Relaxed structures from a DFT study of an interstitial O2 molecule in amorphous In-Ga-Zn oxide (In:Ga:Zn = 3:1:2)

They can include metastable forms and reference structures, such as a clean host or a free molecule. Learned potentials proposed many of the starting structures, and made any amorphous part.

A periodic cell (Ga12In36O98Zn24, net moment 2 μB), relaxed in r2SCAN:
170
Lattice="13.0442 0 0 0 13.0442 0 0 0 13.0442" pbc="T T T"
O 11.74 9.962 0.084
O 3.332 0.053 0.171
O 8.899 9.649 0.194
O 5.906 1.468 0.252
O 12.771 4.607 0.453
In 2.212 11.315 0.543
O 8.879 1.705 0.589
O 0.892 4.868 0.615
O 1.205 7.996 0.722
Ga 12.155 1.395 0.806
In 7.535 0.149 0.889
O 0.89 1.696 0.908
O 9.619 4.242 0.997
O 8.225 6.901 1.023
In 10.252 11.204 1.043
O 11.733 12.718 1.209
O 6.323 4.428 1.266
O 3.671 5.641 1.277
Ga 7.938 8.643 1.384
O 6.085 8.955 1.436
O 3.454 2.437 1.547
O 4.176 11.222 1.594
Zn 5.274 7.003 1.668
In 10.034 6.115 1.844
In 12.754 9.053 1.799
In 4.502 0.529 1.893
Ga 9.473 2.714 2.025
Zn 4.445 4.022 2.119
O 8.693 11.988 2.12
In 2.207 6.915 2.207
O 11.313 2.314 2.281
O 1.148 11.003 2.328
O 11.184 7.744 2.519
O 6.342 0.21 2.744
In 1.862 1.865 2.801
O 11.331 10.384 2.779
O 3.83 8.038 2.897
In 4.7 9.901 3.025
O 8.468 9.105 3.076
In 12.41 12.113 3.098
In 7.178 4.679 3.34
O 11.494 5.173 3.259
O 8.281 2.792 3.367
O 0.874 3.565 3.413
Ga 12.069 3.488 3.517
O 5.899 6.491 3.5
O 0.802 8.043 3.458
O 5.462 3.415 3.667
O 8.719 6.068 3.656
O 0.725 0.439 3.837
O 3.386 0.594 3.793
O 2.741 5.645 3.864
In 7.863 11.391 3.877
Zn 2.244 11.995 3.877
Zn 10.267 9.208 3.957
In 12.253 6.849 4.203
In 6.759 1.619 4.262
In 7.123 8.012 4.274
O 6.258 10.149 4.332
O 3.338 10.48 4.515
Zn 1.805 9.209 4.701
Ga 1.71 4.47 4.806
O 11.329 12.724 4.759
In 4.082 6.927 4.882
O 7.858 0.014 5.148
O 11.909 2.959 5.276
O 11.454 8.411 5.35
O 9.225 10.467 5.28
Zn 4.799 3.888 5.421
O 2.863 3.279 5.575
O 7.441 4.386 5.643
Zn 8.844 5.76 5.595
In 12.57 1.055 5.7
O 0.386 5.511 5.69
O 0.912 10.742 5.678
O 2.567 7.967 5.944
O 5.41 8.234 5.887
O 5.527 2.035 6.001
In 3.439 1.287 6.072
O 8.032 7.621 6.055
In 4.574 10.174 6.27
O 4.801 5.553 6.428
In 10.246 12.082 6.359
O 1.362 0.624 6.549
Zn 12.009 4.38 6.592
Zn 12.582 9.663 6.556
O 10.477 5.695 6.681
O 3.6 12.149 6.718
Zn 1.234 6.949 6.879
Ga 1.716 11.862 6.9
Zn 7.294 12.584 6.928
In 8.195 9.615 6.977
Zn 10.981 7.539 7.114
O 6.342 10.949 7.17
O 11.113 0.771 7.33
In 7.077 3.145 7.256
In 6.33 6.97 7.403
O 11.798 11.098 7.628
O 12.835 8.034 7.651
O 7.756 1.195 7.75
O 8.996 11.458 7.902
Zn 10.099 2.158 8.048
O 9.769 8.648 8.072
Zn 3.968 5.304 8.17
O 3.603 1.492 8.264
O 8.066 6.072 8.312
O 3.996 9.73 8.341
O 8.843 3.532 8.443
O 11.471 3.821 8.383
Ga 9.865 5.081 8.397
O 2.234 6.386 8.422
O 7.111 8.669 8.607
Zn 3.75 12.687 8.621
O 1.529 11.807 8.736
O 5.955 4.041 8.795
Zn 12.541 12.614 8.752
Zn 3.277 7.997 8.852
O 4.957 6.884 9.112
O 3.049 3.967 9.219
In 5.832 10.331 9.236
In 10.454 10.363 9.154
O 0.043 1.294 9.329
In 1.929 2.068 9.446
Ga 8.641 7.643 9.425
O 10.254 6.461 9.623
Zn 0.059 8.098 9.572
In 7.735 0.661 9.713
Zn 7.309 4.956 9.865
In 4.686 2.913 9.999
O 7.224 11.754 9.977
In 1.648 5.31 10.175
O 1.859 8.709 10.163
O 4.274 11.788 10.211
In 12.093 2.839 10.265
In 2.432 10.69 10.332
O 9.478 1.5 10.449
O 11.852 9.316 10.441
O 11.339 12.046 10.361
O 6.044 1.439 10.523
O 12.963 6.399 10.545
O 9.118 9.277 10.55
O 0.927 3.458 10.795
O 7.649 6.688 10.826
Zn 5.856 7.502 10.767
O 3.251 1.611 11.062
O 10.812 4.173 11.134
Ga 11.288 5.933 11.091
O 6.076 9.428 11.208
Ga 10.442 0.223 11.415
Zn 12.526 10.834 11.51
O 2.801 6.331 11.567
In 7.891 10.681 11.612
In 4.875 0.187 11.713
O 7.545 4.01 11.753
O 1.171 11.565 11.79
O 4.74 3.928 11.929
Zn 2.086 8.085 12.05
In 10.486 8.648 12.037
O 11.434 1.637 12.156
In 9.41 3.122 12.164
O 3.184 9.801 12.355
O 9.265 12.217 12.365
Ga 4.127 5.561 12.509
O 5.517 6.778 12.642
Zn 7.395 5.904 12.681
O 10.784 6.748 12.652
O 6.343 11.832 12.731
Zn 2.439 1.841 12.801
Ga 6.209 3.254 12.889
In 5.125 10.083 12.97

A periodic cell (Ga12In36O98Zn24, net moment 2 μB), relaxed in HSE06:
170
Lattice="13.0442 0 0 0 13.0442 0 0 0 13.0442" pbc="T T T"
O 11.718 9.953 0.091
O 3.34 0.047 0.175
O 5.904 1.481 0.23
O 8.888 9.643 0.19
O 12.785 4.608 0.447
O 8.868 1.701 0.599
O 0.891 4.856 0.623
In 2.234 11.307 0.55
O 1.216 8.009 0.735
Ga 12.133 1.385 0.816
In 7.517 0.158 0.897
O 0.868 1.683 0.909
O 9.623 4.234 1.001
O 8.239 6.9 1.023
In 10.235 11.196 1.051
O 11.701 12.716 1.231
O 6.306 4.428 1.279
O 3.676 5.671 1.279
Ga 7.941 8.637 1.389
O 6.088 8.955 1.428
O 3.433 2.444 1.547
O 4.19 11.216 1.593
Zn 5.288 7.004 1.674
In 12.728 9.015 1.78
In 4.491 0.557 1.884
In 10.017 6.093 1.876
Ga 9.46 2.713 2.03
Zn 4.43 4.029 2.119
O 8.649 11.951 2.106
In 2.223 6.942 2.217
O 11.3 2.319 2.286
O 1.173 11.028 2.327
O 11.186 7.715 2.512
O 6.321 0.26 2.719
In 1.841 1.853 2.788
O 11.341 10.365 2.763
O 3.837 8.05 2.918
In 4.701 9.906 3.024
O 8.47 9.067 3.086
In 12.421 12.088 3.083
In 7.161 4.673 3.347
O 11.516 5.171 3.269
O 8.259 2.786 3.361
O 0.875 3.543 3.431
O 0.797 8.044 3.447
Ga 12.069 3.482 3.522
O 5.913 6.51 3.512
O 5.45 3.43 3.672
O 8.727 6.005 3.653
O 0.699 0.441 3.815
O 3.365 0.601 3.759
O 2.741 5.654 3.86
In 7.877 11.394 3.89
Zn 2.264 11.997 3.854
Zn 10.273 9.197 3.957
In 12.266 6.847 4.194
In 6.734 1.632 4.256
In 7.094 8.044 4.29
O 6.268 10.156 4.304
O 3.36 10.483 4.524
Zn 1.825 9.205 4.701
Ga 1.719 4.47 4.798
O 11.356 12.664 4.764
In 4.083 6.929 4.89
O 7.811 0.021 5.12
O 11.903 2.934 5.273
O 11.465 8.392 5.346
O 9.225 10.468 5.281
Zn 4.803 3.895 5.435
O 2.863 3.29 5.591
O 7.417 4.356 5.648
Zn 8.813 5.742 5.598
In 12.577 1.033 5.662
O 0.391 5.501 5.684
O 0.935 10.714 5.706
O 2.555 7.937 5.929
O 5.402 8.251 5.881
O 5.507 2.034 5.994
O 8.016 7.627 6.048
In 3.425 1.305 6.095
In 4.595 10.197 6.272
O 4.807 5.573 6.436
In 10.303 12.034 6.375
O 1.36 0.604 6.513
Zn 12.004 4.376 6.573
Zn 12.606 9.642 6.577
O 10.466 5.685 6.674
O 3.61 12.165 6.716
Zn 1.233 6.932 6.888
Ga 1.733 11.859 6.897
Zn 7.317 12.579 6.911
In 8.211 9.612 6.984
Zn 10.983 7.527 7.11
O 6.369 10.937 7.161
O 11.141 0.749 7.303
In 7.072 3.128 7.262
In 6.326 6.995 7.404
O 12.834 8.017 7.661
O 11.817 11.079 7.654
O 7.712 1.183 7.763
O 9.027 11.438 7.888
Zn 10.159 2.182 7.967
O 9.775 8.642 8.076
Zn 3.972 5.325 8.182
O 3.556 1.502 8.27
O 8.051 6.068 8.302
O 4.034 9.74 8.325
O 8.865 3.509 8.374
O 11.476 3.808 8.375
Ga 9.855 5.069 8.379
O 2.241 6.401 8.438
O 7.122 8.675 8.603
Zn 3.709 12.696 8.632
O 1.559 11.816 8.737
O 5.967 4.012 8.809
Zn 12.547 12.629 8.767
Zn 3.289 8.019 8.852
O 4.97 6.901 9.109
O 3.061 3.986 9.242
In 5.851 10.345 9.23
In 10.462 10.354 9.162
O 0.048 1.315 9.345
Ga 8.645 7.638 9.412
In 1.925 2.1 9.466
O 10.239 6.435 9.608
Zn 0.067 8.106 9.585
In 7.713 0.676 9.719
Zn 7.288 4.976 9.863
In 4.679 2.924 10.018
O 7.243 11.758 9.968
In 1.656 5.333 10.182
O 1.874 8.735 10.168
O 4.263 11.795 10.218
In 12.095 2.851 10.271
O 11.848 9.321 10.448
In 2.432 10.708 10.356
O 11.332 12.055 10.365
O 6.005 1.422 10.497
O 9.426 1.495 10.505
O 12.954 6.39 10.524
O 9.123 9.285 10.547
O 0.917 3.491 10.774
O 7.653 6.697 10.813
Zn 5.872 7.528 10.77
O 3.237 1.625 11.07
O 10.807 4.163 11.138
Ga 11.281 5.928 11.075
O 6.082 9.455 11.204
Ga 10.425 0.224 11.423
Zn 12.507 10.844 11.529
O 2.801 6.337 11.58
In 7.899 10.692 11.607
In 4.865 0.195 11.713
O 7.551 4.016 11.767
O 1.172 11.532 11.816
O 4.745 3.944 11.932
In 10.474 8.652 12.033
Zn 2.111 8.101 12.06
O 11.43 1.626 12.161
In 9.405 3.117 12.173
O 3.211 9.81 12.368
O 9.277 12.196 12.375
Ga 4.135 5.575 12.514
O 5.528 6.778 12.633
O 10.781 6.76 12.619
Zn 7.411 5.92 12.67
O 6.346 11.849 12.719
Zn 2.43 1.833 12.814
Ga 6.208 3.269 12.895
In 5.147 10.101 12.974

A periodic cell (Ga12In36O98Zn24, charge -1, net moment 1 μB), relaxed in r2SCAN:
170
Lattice="13.0442 0 0 0 13.0442 0 0 0 13.0442" pbc="T T T"
O 11.793 9.987 0.1
O 3.389 0.043 0.153
O 5.966 1.465 0.246
O 8.95 9.675 0.209
In 2.253 11.331 0.541
O 8.908 1.727 0.598
Ga 12.258 1.432 0.831
O 1.242 7.985 0.754
In 7.589 0.147 0.884
O 0.983 1.744 0.978
O 9.62 4.271 1.006
O 8.256 6.929 1.026
In 10.314 11.232 1.063
O 11.796 12.752 1.213
O 6.406 4.465 1.263
O 3.68 5.606 1.315
Ga 7.979 8.67 1.392
O 6.126 8.966 1.447
O 3.542 2.411 1.567
O 4.211 11.201 1.601
Zn 5.297 7.005 1.688
In 10.072 6.152 1.825
In 12.809 9.082 1.826
In 4.547 0.495 1.89
Ga 9.528 2.733 2.025
Zn 4.526 3.997 2.105
O 8.749 12.002 2.137
O 11.358 2.345 2.273
In 2.227 6.894 2.253
O 1.185 11.017 2.324
O 11.212 7.792 2.519
O 6.405 0.199 2.735
O 11.394 10.432 2.801
O 3.868 8.023 2.897
In 2.001 1.99 2.95
In 4.739 9.886 3.042
O 8.508 9.14 3.084
In 12.468 12.177 3.11
O 11.431 5.202 3.249
O 8.37 2.811 3.395
O 0.857 3.705 3.353
In 7.257 4.697 3.361
Ga 12.082 3.542 3.512
O 5.932 6.485 3.511
O 0.83 8.061 3.479
O 5.59 3.395 3.622
O 8.735 6.152 3.687
O 3.469 0.449 3.757
O 0.778 0.51 3.842
Zn 2.279 11.952 3.84
O 2.754 5.665 3.94
In 7.892 11.384 3.879
Zn 10.313 9.256 3.964
In 6.834 1.618 4.243
In 12.248 6.865 4.202
In 7.205 7.975 4.272
O 6.297 10.126 4.353
O 3.377 10.438 4.535
Zn 1.837 9.185 4.743
Ga 1.701 4.468 4.848
O 11.38 12.756 4.777
O 2.946 2.967 4.873
In 4.12 6.92 4.912
O 7.904 0.012 5.151
O 11.952 3.002 5.273
Zn 4.782 3.832 5.316
O 9.266 10.496 5.295
O 11.461 8.441 5.362
O 0.319 5.636 5.608
Zn 8.918 5.776 5.625
In 12.619 1.106 5.705
O 7.51 4.416 5.657
O 0.942 10.74 5.67
O 5.455 8.203 5.918
In 3.494 1.222 6.001
O 5.574 2.039 5.973
O 2.622 7.976 6.002
O 8.082 7.642 6.081
In 4.613 10.161 6.285
O 4.769 5.451 6.389
In 10.283 12.122 6.37
O 1.398 0.611 6.545
Zn 12.592 9.685 6.551
Zn 12.136 4.358 6.683
O 10.532 5.69 6.729
O 3.639 12.145 6.73
O 2.06 4.062 6.853
Zn 1.24 6.937 6.866
Ga 1.75 11.856 6.891
Zn 7.32 12.594 6.928
In 8.244 9.627 6.992
Zn 11.018 7.543 7.123
In 7.081 3.161 7.249
O 6.385 10.951 7.173
O 11.145 0.809 7.343
In 6.374 6.978 7.428
O 1.013 3.579 7.517
O 11.839 11.13 7.642
O 7.78 1.204 7.747
O 12.866 8.066 7.655
O 9.039 11.475 7.914
Zn 10.121 2.189 8.092
O 9.813 8.656 8.1
O 3.604 1.565 8.188
Zn 3.974 5.297 8.161
O 8.098 6.096 8.328
Ga 9.886 5.08 8.425
O 2.239 6.418 8.438
O 4.037 9.732 8.351
O 8.817 3.55 8.49
O 11.421 3.805 8.461
O 7.151 8.689 8.627
Zn 3.696 12.776 8.644
O 1.585 11.81 8.73
O 5.986 4.045 8.804
Zn 3.296 8.009 8.821
Zn 12.58 12.655 8.756
O 4.983 6.893 9.096
In 5.865 10.357 9.242
In 10.494 10.382 9.164
In 1.942 2.228 9.349
O 0.102 1.284 9.414
O 3.167 4.07 9.392
Ga 8.67 7.654 9.455
Zn 0.1 8.133 9.568
In 7.787 0.674 9.71
O 10.257 6.45 9.677
Zn 7.359 4.94 9.865
O 7.271 11.766 9.988
In 4.741 2.936 10.062
In 1.667 5.363 10.209
O 1.896 8.723 10.18
O 4.307 11.817 10.182
In 12.136 2.836 10.311
In 2.479 10.7 10.33
O 11.364 12.061 10.377
O 6.089 1.437 10.516
O 9.525 1.515 10.468
O 11.889 9.341 10.453
O 12.982 6.455 10.565
O 9.158 9.284 10.572
O 0.952 3.514 10.81
O 7.655 6.685 10.844
Zn 5.869 7.502 10.77
O 3.268 1.619 11.03
Ga 11.328 5.949 11.126
O 10.907 4.186 11.241
O 6.105 9.434 11.211
Ga 10.49 0.242 11.445
Zn 12.565 10.863 11.514
O 2.818 6.352 11.623
In 7.929 10.689 11.623
In 4.905 0.2 11.698
O 7.581 4.007 11.751
O 1.215 11.573 11.79
O 4.783 3.926 11.996
Zn 2.116 8.108 12.077
In 10.539 8.673 12.056
O 11.489 1.641 12.188
In 9.447 3.142 12.178
O 3.221 9.814 12.356
O 9.3 12.237 12.386
Ga 4.14 5.557 12.544
Zn 7.399 5.908 12.707
O 5.521 6.791 12.668
O 10.831 6.777 12.688
O 6.38 11.83 12.735
Zn 2.475 1.836 12.803
Ga 6.272 3.253 12.917
In 5.162 10.083 12.979

A periodic cell (Ga12In36O98Zn24, charge -1, net moment 1 μB), relaxed in HSE06:
170
Lattice="13.0442 0 0 0 13.0442 0 0 0 13.0442" pbc="T T T"
O 11.771 9.983 0.109
O 3.395 0.036 0.157
O 5.966 1.477 0.207
O 8.94 9.675 0.202
O 8.893 1.731 0.6
In 2.275 11.32 0.551
Ga 12.238 1.429 0.836
O 1.251 7.995 0.766
In 7.571 0.158 0.884
O 0.961 1.738 0.985
O 9.626 4.271 1.01
O 8.272 6.933 1.021
In 10.296 11.232 1.068
O 11.763 12.756 1.232
O 6.393 4.46 1.281
O 3.686 5.629 1.316
Ga 7.982 8.671 1.393
O 6.13 8.967 1.435
O 3.524 2.413 1.575
O 4.225 11.195 1.604
Zn 5.307 7.003 1.693
In 12.793 9.06 1.815
In 4.531 0.51 1.885
In 10.059 6.142 1.852
Ga 9.512 2.736 2.027
Zn 4.516 3.999 2.109
O 8.703 11.97 2.119
O 11.341 2.354 2.27
In 2.24 6.912 2.26
O 1.197 11.029 2.317
O 11.219 7.773 2.517
O 6.384 0.259 2.702
O 11.4 10.423 2.786
O 3.875 8.027 2.909
In 1.987 1.981 2.954
In 4.746 9.881 3.037
O 8.514 9.114 3.087
In 12.475 12.161 3.096
O 0.856 3.695 3.349
O 11.444 5.204 3.252
O 8.347 2.81 3.387
In 7.244 4.693 3.378
Ga 12.083 3.541 3.504
O 5.942 6.499 3.521
O 0.829 8.06 3.468
O 5.58 3.41 3.636
O 3.45 0.454 3.734
O 8.729 6.123 3.691
O 0.755 0.511 3.825
Zn 2.295 11.944 3.825
O 2.756 5.669 3.935
In 7.908 11.38 3.891
Zn 10.324 9.247 3.963
In 6.807 1.633 4.237
In 12.265 6.862 4.195
In 7.198 7.985 4.276
O 6.31 10.126 4.326
O 3.403 10.436 4.539
Zn 1.862 9.175 4.742
Ga 1.702 4.466 4.833
O 11.402 12.707 4.782
O 2.931 2.959 4.876
In 4.124 6.915 4.92
O 7.847 0.017 5.117
O 11.955 2.979 5.257
Zn 4.767 3.827 5.331
O 9.271 10.503 5.297
O 11.472 8.421 5.36
O 0.317 5.625 5.596
Zn 8.89 5.768 5.641
In 12.612 1.087 5.68
O 7.511 4.38 5.664
O 0.965 10.708 5.694
O 5.45 8.214 5.912
In 3.47 1.233 6.017
O 5.56 2.038 5.98
O 2.614 7.941 5.987
O 8.075 7.661 6.073
In 4.647 10.187 6.275
O 4.77 5.459 6.392
In 10.344 12.077 6.391
O 1.38 0.585 6.517
Zn 12.616 9.66 6.569
Zn 12.115 4.337 6.665
O 10.522 5.677 6.732
O 3.642 12.158 6.718
O 2.032 4.063 6.86
Zn 1.241 6.917 6.876
Ga 1.761 11.848 6.89
Zn 7.365 12.599 6.915
In 8.262 9.629 6.997
Zn 11.021 7.529 7.121
O 6.413 10.956 7.165
O 11.152 0.794 7.33
In 7.069 3.154 7.259
In 6.371 7.019 7.433
O 1.008 3.608 7.522
O 12.866 8.046 7.667
O 11.86 11.108 7.664
O 7.813 1.21 7.756
O 9.071 11.455 7.905
Zn 10.093 2.168 8.085
O 9.822 8.652 8.103
O 3.551 1.563 8.187
Zn 3.989 5.317 8.179
O 8.086 6.111 8.306
O 4.079 9.744 8.322
Ga 9.884 5.064 8.418
O 8.794 3.561 8.502
O 11.395 3.77 8.452
O 2.249 6.432 8.456
O 7.165 8.706 8.625
Zn 3.668 12.774 8.645
O 1.608 11.811 8.732
O 5.981 4.027 8.813
Zn 3.306 8.035 8.815
Zn 12.58 12.672 8.767
O 4.995 6.917 9.091
In 5.879 10.371 9.235
In 10.507 10.368 9.173
O 0.109 1.3 9.433
In 1.942 2.244 9.377
O 3.169 4.079 9.401
Ga 8.677 7.648 9.44
Zn 0.112 8.137 9.583
In 7.762 0.684 9.716
O 10.248 6.425 9.669
Zn 7.374 4.933 9.843
O 7.287 11.77 9.977
In 4.733 2.956 10.088
In 1.678 5.38 10.215
O 1.914 8.749 10.184
O 4.295 11.821 10.189
In 12.137 2.849 10.305
In 2.475 10.719 10.354
O 11.361 12.063 10.382
O 6.04 1.412 10.463
O 9.493 1.503 10.482
O 11.889 9.342 10.464
O 12.98 6.444 10.552
O 9.165 9.29 10.571
O 0.941 3.542 10.79
O 7.662 6.683 10.823
Zn 5.891 7.522 10.77
O 3.259 1.64 11.048
Ga 11.327 5.947 11.12
O 10.91 4.18 11.247
O 6.112 9.457 11.206
Ga 10.477 0.242 11.443
Zn 12.548 10.87 11.535
O 2.818 6.352 11.637
In 7.936 10.699 11.615
In 4.892 0.21 11.695
O 7.594 4.007 11.764
O 1.216 11.542 11.819
O 4.796 3.944 12.001
Zn 2.14 8.12 12.087
In 10.53 8.678 12.056
O 11.477 1.636 12.189
In 9.453 3.144 12.19
O 3.247 9.822 12.371
O 9.307 12.227 12.389
Ga 4.15 5.57 12.551
Zn 7.419 5.924 12.689
O 5.535 6.789 12.66
O 10.831 6.789 12.665
O 6.383 11.846 12.719
Zn 2.466 1.833 12.826
Ga 6.279 3.268 12.926
In 5.183 10.102 12.979

A periodic cell (Ga12In36O98Zn24, charge -2), relaxed in r2SCAN:
170
Lattice="13.0442 0 0 0 13.0442 0 0 0 13.0442" pbc="T T T"
O 11.725 10.027 0.022
O 3.172 0.115 0.31
O 8.936 9.479 0.259
O 1.169 8.03 0.534
In 2.28 11.246 0.507
O 5.869 1.563 0.591
O 8.865 1.655 0.586
Ga 12.077 1.387 0.823
O 0.803 1.784 0.83
O 9.735 4.171 0.816
O 6.33 4.537 0.942
In 7.478 0.166 1.046
O 3.56 5.836 1.133
In 10.233 11.165 1.108
O 8.346 6.633 1.244
O 11.711 12.711 1.268
In 10.551 5.957 1.393
O 6.186 8.919 1.428
Zn 5.104 7.176 1.536
Ga 8.026 8.441 1.479
O 4.166 10.987 1.474
O 3.436 2.763 1.731
In 12.77 9.063 1.686
O 12.557 4.773 1.805
Ga 9.541 2.717 1.924
In 2.026 6.959 2.118
O 1.028 10.769 2.068
O 8.571 11.838 2.143
O 11.312 2.294 2.332
O 11.246 7.643 2.317
Zn 3.993 4.482 2.43
In 5.051 1.708 2.583
In 1.887 1.818 2.626
O 0.391 5.619 2.64
In 7.137 4.852 2.782
O 3.706 8.103 2.849
O 11.296 10.326 2.772
In 4.815 9.867 3.019
In 12.609 11.956 3.021
O 6.756 0.614 3.132
O 8.431 8.878 3.204
O 8.423 3.124 3.268
O 5.794 6.556 3.267
Ga 12.063 3.665 3.426
O 0.783 8.183 3.435
O 5.461 3.636 3.495
O 1.086 0.207 3.656
O 10.938 5.123 3.811
O 2.885 5.516 3.794
O 0.812 3.133 3.858
O 3.646 0.937 3.993
Zn 10.207 9.246 3.99
In 7.856 11.633 4.037
Zn 2.736 12.253 4.027
In 12.262 6.843 4.055
O 8.022 5.683 4.402
In 7.254 7.629 4.38
O 3.375 10.547 4.445
O 6.093 10.707 4.376
Zn 1.847 9.309 4.605
O 11.573 12.754 4.61
In 7.573 1.871 4.702
Ga 1.796 4.415 4.806
In 4.098 7.003 4.783
Zn 9.484 4.79 5.133
O 9.293 10.565 5.226
O 11.719 2.968 5.304
Zn 4.963 4.039 5.347
O 11.442 8.384 5.26
In 12.794 1.167 5.437
O 8.374 0.092 5.481
O 3.069 3.457 5.735
O 0.491 5.484 5.657
O 5.473 8.357 5.66
O 0.975 10.749 5.74
O 2.57 7.974 5.817
O 5.874 2.374 5.951
In 3.632 1.455 6.121
O 8.758 3.09 6.1
O 8.085 7.888 6.184
In 4.767 10.36 6.162
In 10.391 12.135 6.208
O 5.028 5.69 6.349
O 1.486 0.738 6.468
Zn 12.638 9.626 6.519
Zn 12.121 4.517 6.563
O 3.71 12.27 6.615
O 10.464 5.646 6.673
Zn 1.275 6.977 6.804
Ga 1.81 11.949 6.846
Zn 10.38 2.416 6.946
Zn 10.846 7.535 6.964
In 8.277 9.748 7.008
O 11.319 0.772 7.127
O 6.48 11.024 7.221
Zn 7.559 12.623 7.227
In 6.402 7.166 7.376
O 12.803 7.974 7.544
In 7.183 3.08 7.573
O 11.863 11.086 7.589
O 9.164 11.549 7.866
Zn 4.141 5.315 8.123
O 9.838 8.698 8.089
O 7.043 1.109 8.173
O 11.351 3.713 8.185
O 4.12 9.808 8.232
O 3.742 1.517 8.269
Ga 9.739 5.076 8.337
O 8.028 6.152 8.295
O 2.368 6.411 8.284
Zn 3.809 12.68 8.612
Zn 12.396 12.703 8.57
Zn 3.338 8.074 8.725
O 7.174 8.758 8.693
O 1.793 11.936 8.684
O 5.867 4.113 8.834
O 8.691 3.676 8.935
O 5.01 6.984 9.043
O 3.07 3.957 9.09
In 10.515 10.395 9.149
O 0.059 1.208 9.32
In 1.909 2.073 9.278
In 5.889 10.405 9.269
Ga 8.681 7.668 9.421
Zn 0.089 8.146 9.444
O 10.263 6.44 9.54
Zn 7.389 4.948 9.896
In 11.991 2.777 10.028
In 4.632 2.863 9.974
In 1.699 5.324 10.003
O 1.894 8.763 9.999
O 7.381 11.724 10.024
In 7.578 0.698 10.067
In 2.505 10.734 10.298
O 4.383 11.861 10.259
O 11.351 12.065 10.321
O 13.013 6.415 10.352
O 11.936 9.341 10.404
O 0.828 3.497 10.471
O 9.398 1.417 10.599
O 9.186 9.292 10.561
Zn 5.93 7.521 10.705
Ga 11.374 5.882 10.905
O 7.719 6.699 10.882
O 3.133 1.535 10.966
O 5.993 1.609 11.027
O 10.913 4.132 11.098
O 6.154 9.444 11.224
O 2.824 6.336 11.417
Ga 10.45 0.155 11.461
Zn 12.581 10.882 11.472
O 7.561 3.95 11.704
In 7.942 10.629 11.697
O 1.227 11.605 11.739
O 4.664 3.929 11.853
Zn 2.112 8.09 11.905
In 4.747 0.192 12.005
In 9.419 3.061 12.028
In 10.568 8.67 11.99
O 11.434 1.587 12.147
O 3.241 9.78 12.184
Ga 4.125 5.584 12.418
O 9.332 12.108 12.427
Zn 2.1 1.544 12.543
O 10.892 6.73 12.465
O 5.495 6.838 12.556
Ga 6.155 3.182 12.711
Zn 7.377 5.876 12.719
O 6.374 11.897 12.772
In 5.167 10.036 12.948
